Relaxed surfaces of HfCu2As2 (P-3m1)

Miller indices refer to the conventional cell with roughly a = 3.9 Å, c = 6.4 Å. A slab's termination, or an adsorbate's site, needn't be the most stable one. Unless it was free, the lattice is the bulk crystal's, which may come from another functional.

A (01-11) slab (10 As, 10 Cu and 5 Hf atoms), relaxed in r2SCAN:
25
Lattice="3.9254 0 0 -1.9627 7.1983 0 0 0 28.7757" pbc="T T F"
As 0 5.49 7.893
Cu 1.963 4.28 8.302
As 1.963 1.881 8.51
Hf 1.963 7.188 8.653
Cu 0 3.062 9.292
Cu 0 5.644 10.35
As 1.963 6.911 11.199
Hf 1.963 1.693 11.323
As 0 3.55 11.649
Cu 1.963 4.734 12.332
Cu 0 0.062 13.559
As 1.963 1.335 14.066
Hf 0 3.211 14.388
As 1.963 5.086 14.71
Cu 0 6.36 15.217
Cu 1.963 1.688 16.444
As 0 2.872 17.127
Hf 1.963 4.729 17.453
As 0 6.709 17.576
Cu 0 0.778 18.426
Cu 0 3.36 19.484
Hf 0 6.432 20.122
As 1.963 4.54 20.266
Cu 1.963 2.142 20.474
As 0 0.931 20.883

A (0001) slab (4 As, 4 Cu and 2 Hf atoms), relaxed in r2SCAN:
10
Lattice="3.9254 0 0 -1.9627 3.3995 0 0 0 26.0155" pbc="T T F"
As 1.963 1.133 8.082
Cu 0 2.266 8.235
Hf 0 0 9.854
As 0 2.266 11.393
Cu 1.963 1.133 12.149
Cu 0 2.266 13.866
As 1.963 1.133 14.623
Hf 0 0 16.162
Cu 1.963 1.133 17.781
As 0 2.266 17.934

A (01-12) slab (12 As, 12 Cu and 6 Hf atoms), relaxed in r2SCAN:
30
Lattice="3.9254 0 0 0 9.2998 0 0 0 27.3062" pbc="T T F"
As 1.963 1.828 7.351
As 1.963 7.499 7.898
Cu 0 2.878 8.031
Hf 0 0.051 8.087
Cu 0 6.464 8.562
As 0 4.412 9.786
Cu 1.963 5.787 9.979
Hf 1.963 2.511 10.104
Cu 1.963 8.443 10.198
As 0 0.583 10.61
As 1.963 6.868 12.128
Cu 0 8.205 12.414
Hf 0 4.979 12.486
Cu 0 1.715 12.715
As 1.963 3.091 12.785
As 0 0.036 14.521
Cu 1.963 1.412 14.591
Hf 1.963 7.448 14.82
Cu 1.963 4.222 14.892
As 0 5.559 15.178
As 1.963 2.544 16.696
Cu 0 3.984 17.108
Hf 0 0.616 17.202
Cu 0 6.64 17.327
As 1.963 8.015 17.52
Cu 1.963 5.963 18.744
Hf 1.963 3.076 19.22
Cu 1.963 0.249 19.275
As 0 4.927 19.408
As 0 1.299 19.955

A (01-13) slab (12 As, 12 Cu and 6 Hf atoms), relaxed in r2SCAN:
30
Lattice="3.9254 0 0 -1.9627 12.0112 0 0 0 25.5503" pbc="T T F"
As 1.963 1.647 7.426
Cu 0 2.804 7.89
Hf 0 0.05 8.484
As 0 10.209 8.68
As 0 4.731 9.16
Cu 1.963 9.365 9.571
Cu 1.963 5.678 9.871
Hf 1.963 2.863 9.976
Cu 0 11.584 10.753
As 0 1.066 10.852
Cu 0 8.977 11.086
As 1.963 7.59 11.16
Hf 0 5.764 11.903
Cu 0 2.661 12.604
As 1.963 3.986 12.557
Cu 1.963 11.772 12.946
As 0 10.446 12.993
Hf 1.963 8.669 13.647
As 0 6.842 14.391
Cu 1.963 5.456 14.465
As 0 1.355 14.699
Cu 1.963 2.848 14.797
Hf 0 11.569 15.575
Cu 0 8.754 15.679
Cu 0 5.068 15.979
As 1.963 9.701 16.39
As 1.963 4.223 16.871
Hf 0 2.371 17.067
Cu 1.963 11.628 17.66
As 1.963 0.774 18.124
